Relaxed surfaces of PrPdSn (Pnma)

Miller indices refer to the conventional cell with roughly a = 7.5 Å, b = 4.7 Å, c = 8.0 Å. A slab's termination, or an adsorbate's site, needn't be the most stable one. Unless it was free, the lattice is the bulk crystal's, which may come from another functional.

A (101) slab (8 Pd, 8 Pr and 8 Sn atoms), relaxed in RPBE:
24
Lattice="4.7925 0 0 0 11.1747 0 0 0 24.5866" pbc="T T F"
Pr 1.198 4.617 7.965
Sn 1.198 8.034 7.967
Pr 3.594 10.252 7.964
Pd 3.594 2.512 8.361
Sn 1.198 1.309 8.641
Pd 3.594 7.027 8.835
Sn 3.594 4.582 10.142
Pd 1.198 10.149 10.184
Sn 3.594 9.026 11.028
Pd 1.198 3.49 11.081
Pr 1.198 6.75 11.136
Pr 3.594 1.269 11.181
Pr 1.198 9.906 13.406
Pr 3.594 4.424 13.451
Pd 3.594 7.685 13.506
Sn 1.198 2.148 13.559
Pd 3.594 1.026 14.403
Sn 1.198 6.593 14.445
Pd 1.198 4.148 15.751
Sn 3.594 9.865 15.946
Pd 1.198 8.662 16.226
Pr 1.198 0.923 16.623
Sn 3.594 3.141 16.62
Pr 3.594 6.558 16.621

A (101) slab with C added as an adsorbate (1 C, 16 Pd, 16 Pr and 16 Sn atoms), relaxed in RPBE with the first 26 atoms held:
49
Lattice="9.585 0 0 0 11.1747 0 0 0 24.5866" pbc="T T F"
Pr 1.198 4.617 6.715
Pr 5.991 4.617 6.715
Sn 1.198 8.034 6.717
Sn 5.991 8.034 6.717
Pr 3.594 10.252 6.714
Pr 8.387 10.252 6.714
Pd 3.594 2.512 7.111
Pd 8.387 2.512 7.111
Sn 1.198 1.309 7.391
Sn 5.991 1.309 7.391
Pd 3.594 7.027 7.585
Pd 8.387 7.027 7.585
Sn 3.594 4.582 8.892
Sn 8.387 4.582 8.892
Pd 1.198 10.149 8.934
Pd 5.991 10.149 8.934
Pd 1.198 3.49 9.831
Pd 5.991 3.49 9.831
Sn 3.594 9.026 9.778
Sn 8.387 9.026 9.778
Pr 3.594 1.269 9.931
Pr 8.387 1.269 9.931
Pr 1.198 6.75 9.886
Pr 5.991 6.75 9.886
Pr 1.198 9.906 12.156
Pr 5.991 9.906 12.156
Pr 3.651 4.439 12.192
Pr 8.33 4.439 12.192
Sn 5.991 2.119 12.3
Pd 3.599 7.709 12.285
Pd 8.383 7.709 12.285
Sn 1.198 2.226 12.378
Pd 3.593 0.993 13.139
Pd 8.388 0.993 13.139
Sn 1.198 6.577 13.097
Sn 5.991 6.612 13.234
Pd 5.991 4.103 14.449
Pd 1.198 4.266 14.568
Sn 3.565 9.813 14.645
Sn 8.416 9.813 14.645
Pd 1.198 8.587 14.987
Pd 5.991 8.707 15.048
Pr 5.991 0.864 15.349
Sn 3.599 3.09 15.31
Sn 8.383 3.09 15.31
Pr 1.198 0.862 15.365
C 1.198 6.359 15.39
Pr 3.593 6.513 15.516
Pr 8.388 6.513 15.516

A (101) slab with C added as an adsorbate (1 C, 16 Pd, 16 Pr and 16 Sn atoms), relaxed in RPBE with the first 26 atoms held:
49
Lattice="9.585 0 0 0 11.1747 0 0 0 24.5866" pbc="T T F"
Pr 1.198 4.617 6.715
Pr 5.991 4.617 6.715
Sn 1.198 8.034 6.717
Sn 5.991 8.034 6.717
Pr 3.594 10.252 6.714
Pr 8.387 10.252 6.714
Pd 3.594 2.512 7.111
Pd 8.387 2.512 7.111
Sn 1.198 1.309 7.391
Sn 5.991 1.309 7.391
Pd 3.594 7.027 7.585
Pd 8.387 7.027 7.585
Sn 3.594 4.582 8.892
Sn 8.387 4.582 8.892
Pd 1.198 10.149 8.934
Pd 5.991 10.149 8.934
Pd 1.198 3.49 9.831
Pd 5.991 3.49 9.831
Sn 3.594 9.026 9.778
Sn 8.387 9.026 9.778
Pr 3.594 1.269 9.931
Pr 8.387 1.269 9.931
Pr 1.198 6.75 9.886
Pr 5.991 6.75 9.886
Pr 1.198 9.906 12.156
Pr 5.991 9.906 12.156
Pd 8.386 7.521 12.117
Pr 3.594 4.404 12.232
Pr 8.386 4.412 12.189
Pd 3.594 7.673 12.244
Sn 1.193 2.127 12.305
Sn 5.995 2.127 12.305
Pd 3.594 1.02 13.107
Pd 8.386 1.074 13.23
Sn 1.202 6.608 13.212
Sn 5.987 6.608 13.213
Pd 1.184 4.14 14.482
Pd 6.003 4.14 14.481
Sn 3.594 9.81 14.559
Sn 8.387 10.002 14.942
Pd 1.157 8.734 14.97
Pd 6.031 8.734 14.97
Pr 8.387 6.594 15.34
Pr 1.271 0.949 15.44
Pr 5.917 0.95 15.44
Sn 8.386 3.182 15.421
Pr 3.594 6.614 15.365
Sn 3.593 3.268 15.465
C 8.386 0.983 15.626

A (101) slab with O added as an adsorbate (1 O, 16 Pd, 16 Pr and 16 Sn atoms), relaxed in RPBE with the first 26 atoms held:
49
Lattice="9.585 0 0 0 11.1747 0 0 0 24.5866" pbc="T T F"
Pr 1.198 4.617 6.715
Pr 5.991 4.617 6.715
Sn 1.198 8.034 6.717
Sn 5.991 8.034 6.717
Pr 3.594 10.252 6.714
Pr 8.387 10.252 6.714
Pd 3.594 2.512 7.111
Pd 8.387 2.512 7.111
Sn 1.198 1.309 7.391
Sn 5.991 1.309 7.391
Pd 3.594 7.027 7.585
Pd 8.387 7.027 7.585
Sn 3.594 4.582 8.892
Sn 8.387 4.582 8.892
Pd 1.198 10.149 8.934
Pd 5.991 10.149 8.934
Pd 1.198 3.49 9.831
Pd 5.991 3.49 9.831
Sn 3.594 9.026 9.778
Sn 8.387 9.026 9.778
Pr 3.594 1.269 9.931
Pr 8.387 1.269 9.931
Pr 1.198 6.75 9.886
Pr 5.991 6.75 9.886
Pr 1.198 9.906 12.156
Pr 5.991 9.906 12.156
Pr 3.597 4.478 12.229
Pr 8.384 4.478 12.229
Sn 5.991 2.134 12.283
Sn 1.198 2.165 12.304
Pd 3.548 7.719 12.283
Pd 8.433 7.719 12.282
Sn 5.991 6.632 13.112
Pd 3.585 1.011 13.154
Pd 8.396 1.011 13.155
Sn 1.198 6.606 13.391
Pd 5.991 4.105 14.414
Pd 1.198 4.086 14.467
Sn 3.564 9.77 14.548
Sn 8.418 9.77 14.548
Pd 1.198 8.686 15.095
Pd 5.991 8.856 15.111
Pr 5.99 0.858 15.321
Sn 3.589 3.089 15.335
Sn 8.392 3.088 15.335
Pr 1.199 0.882 15.359
Pr 4.043 6.493 15.693
Pr 7.938 6.493 15.693
O 5.991 6.968 16.643

A (101) slab with O added as an adsorbate (1 O, 16 Pd, 16 Pr and 16 Sn atoms), relaxed in RPBE with the first 26 atoms held:
49
Lattice="9.585 0 0 0 11.1747 0 0 0 24.5866" pbc="T T F"
Pr 1.198 4.617 6.715
Pr 5.991 4.617 6.715
Sn 1.198 8.034 6.717
Sn 5.991 8.034 6.717
Pr 3.594 10.252 6.714
Pr 8.387 10.252 6.714
Pd 3.594 2.512 7.111
Pd 8.387 2.512 7.111
Sn 1.198 1.309 7.391
Sn 5.991 1.309 7.391
Pd 3.594 7.027 7.585
Pd 8.387 7.027 7.585
Sn 3.594 4.582 8.892
Sn 8.387 4.582 8.892
Pd 1.198 10.149 8.934
Pd 5.991 10.149 8.934
Pd 1.198 3.49 9.831
Pd 5.991 3.49 9.831
Sn 3.594 9.026 9.778
Sn 8.387 9.026 9.778
Pr 3.594 1.269 9.931
Pr 8.387 1.269 9.931
Pr 1.198 6.75 9.886
Pr 5.991 6.75 9.886
Pr 1.198 9.906 12.156
Pr 5.991 9.906 12.156
Pr 8.387 4.447 12.206
Pd 8.387 7.617 12.228
Pd 3.594 7.664 12.22
Sn 1.17 2.159 12.319
Sn 6.018 2.159 12.319
Pr 3.594 4.386 12.278
Pd 3.594 0.913 12.926
Pd 8.387 1.004 13.144
Sn 1.22 6.608 13.251
Sn 5.969 6.608 13.251
Sn 3.594 9.762 14.418
Pd 1.203 4.094 14.499
Pd 5.986 4.094 14.499
Sn 8.387 10.017 14.819
Pd 1.144 8.757 15.002
Pd 6.045 8.757 15.002
Sn 8.387 3.005 15.34
Pr 1.563 1.033 15.45
Pr 5.625 1.033 15.45
Pr 8.387 6.559 15.366
Pr 3.594 6.811 15.461
Sn 3.594 3.719 15.778
O 3.594 1.639 16.393

A (101) slab (16 Pd, 16 Pr and 16 Sn atoms), relaxed in RPBE with the first 26 atoms held:
48
Lattice="9.585 0 0 0 11.1747 0 0 0 24.5866" pbc="T T F"
Pr 1.198 4.617 6.715
Pr 5.991 4.617 6.715
Sn 1.198 8.034 6.717
Sn 5.991 8.034 6.717
Pr 3.594 10.252 6.714
Pr 8.387 10.252 6.714
Pd 3.594 2.512 7.111
Pd 8.387 2.512 7.111
Sn 1.198 1.309 7.391
Sn 5.991 1.309 7.391
Pd 3.594 7.027 7.585
Pd 8.387 7.027 7.585
Sn 3.594 4.582 8.892
Sn 8.387 4.582 8.892
Pd 1.198 10.149 8.934
Pd 5.991 10.149 8.934
Pd 1.198 3.49 9.831
Pd 5.991 3.49 9.831
Sn 3.594 9.026 9.778
Sn 8.387 9.026 9.778
Pr 3.594 1.269 9.931
Pr 8.387 1.269 9.931
Pr 1.198 6.75 9.886
Pr 5.991 6.75 9.886
Pr 1.198 9.906 12.156
Pr 5.991 9.906 12.156
Pr 3.594 4.43 12.2
Pr 8.387 4.43 12.2
Pd 3.594 7.679 12.249
Pd 8.387 7.679 12.249
Sn 1.198 2.149 12.304
Sn 5.991 2.149 12.305
Pd 3.594 1.028 13.156
Pd 8.387 1.028 13.156
Sn 1.198 6.592 13.199
Sn 5.991 6.592 13.198
Pd 1.198 4.146 14.491
Pd 5.991 4.146 14.492
Sn 3.594 9.873 14.699
Sn 8.387 9.873 14.699
Pd 1.198 8.656 14.983
Pd 5.991 8.655 14.983
Pr 1.198 0.919 15.373
Pr 5.991 0.92 15.373
Sn 3.594 3.14 15.365
Sn 8.387 3.14 15.365
Pr 3.595 6.567 15.378
Pr 8.387 6.567 15.378
